Relaxed structures: P-3m1 MgCl2(0001) on P63/mmc WSe2(0001)

7 cells of MgCl2(0001) on 9 of WSe2(0001), with [1-540] along [11-20]; the film is strained by +3.5% and +3.5% in the plane and −2.1% along its normal. The learned potential PET-MAD placed the film on the substrate, for up to three pairs of terminations. DFT then relaxed up to 6 Å on each side of the interface, with the rest of the substrate held and the rest of the film rigid, and the same atoms of each slab alone.

The strained slab of P-3m1 MgCl2(0001) alone (56 Cl and 28 Mg atoms), relaxed in r2SCAN+rVV10:
84
Lattice="9.8979 0 0 -4.949 8.5719 0 0 0 33.6" pbc="T T F"
Cl 4.015 1.106 6.899
Cl 7.55 2.332 6.899
Cl 1.187 3.556 6.899
Cl 4.722 4.78 6.899
Cl -1.64 6.004 6.899
Cl 1.895 7.23 6.899
Cl -4.468 8.455 6.899
Mg 8.257 0.293 8.227
Mg 1.894 1.518 8.227
Mg 5.429 2.742 8.226
Mg -0.934 3.966 8.227
Mg 2.6 5.191 8.227
Mg 6.136 6.415 8.227
Mg -0.227 7.639 8.226
Cl 6.137 0.699 9.545
Cl -0.225 1.924 9.545
Cl 3.31 3.149 9.546
Cl 6.845 4.372 9.546
Cl 0.481 5.598 9.545
Cl 4.016 6.822 9.545
Cl -2.346 8.047 9.545
Cl 4.023 1.105 12.617
Cl 7.558 2.33 12.617
Cl 1.195 3.554 12.617
Cl 4.73 4.779 12.617
Cl -1.633 6.004 12.617
Cl 1.902 7.228 12.617
Cl -4.461 8.453 12.617
Mg 8.264 0.289 13.935
Mg 1.901 1.514 13.935
Mg 5.436 2.738 13.935
Mg -0.926 3.963 13.935
Mg 2.608 5.187 13.935
Mg 6.144 6.412 13.935
Mg -0.22 7.636 13.935
Cl 6.142 0.697 15.254
Cl -0.221 1.922 15.254
Cl 3.314 3.146 15.254
Cl 6.849 4.371 15.254
Cl 0.486 5.595 15.254
Cl 4.021 6.82 15.254
Cl -2.342 8.044 15.254
Cl 4.023 1.105 18.335
Cl 7.558 2.33 18.335
Cl 1.195 3.554 18.335
Cl 4.73 4.779 18.335
Cl -1.633 6.004 18.335
Cl 1.902 7.228 18.335
Cl -4.461 8.453 18.335
Mg 8.264 0.289 19.654
Mg 1.901 1.514 19.654
Mg 5.436 2.738 19.654
Mg -0.926 3.963 19.654
Mg 2.608 5.187 19.654
Mg 6.144 6.412 19.654
Mg -0.22 7.636 19.654
Cl 6.142 0.697 20.973
Cl -0.221 1.922 20.973
Cl 3.314 3.146 20.973
Cl 6.849 4.371 20.973
Cl 0.486 5.595 20.973
Cl 4.021 6.82 20.973
Cl -2.342 8.044 20.973
Cl 4.018 1.1 24.053
Cl 7.553 2.325 24.053
Cl 1.19 3.549 24.053
Cl 4.725 4.774 24.053
Cl -1.637 5.998 24.053
Cl 1.897 7.223 24.053
Cl -4.465 8.448 24.053
Mg 8.258 0.284 25.371
Mg 1.895 1.508 25.371
Mg 5.431 2.733 25.371
Mg -0.932 3.957 25.371
Mg 2.602 5.182 25.371
Mg 6.138 6.407 25.371
Mg -0.225 7.631 25.371
Cl 6.14 0.694 26.701
Cl -0.223 1.918 26.701
Cl 3.312 3.143 26.701
Cl 6.847 4.367 26.701
Cl 0.484 5.592 26.701
Cl 4.019 6.816 26.701
Cl -2.344 8.041 26.701
